Relaxed crystal structures

Sr2NiO3F (I4mm), relaxed in r2SCAN:
{"group": "I4mm", "cell": {"a": 3.743, "c": 13.119}, "sites": [["Sr", "2a", 0, 0, 0], ["Sr", "2a", 0, 0, 0.2741], ["Ni", "2a", 0, 0, 0.6179], ["O", "2a", 0, 0, 0.468], ["O", "4b", 0, 0.5, 0.1415], ["F", "2a", 0, 0, 0.8128]]}

CoTiO3 (R32), relaxed in r2SCAN:
{"group": "R32", "cell": {"a": 5.059, "c": 13.807}, "sites": [["Co", "6c", 0, 0, 0.1071], ["Ti", "6c", 0, 0, 0.399], ["O", "9d", 0.3293, 0, 0], ["O", "9e", 0.7088, 0, 0.5]]}
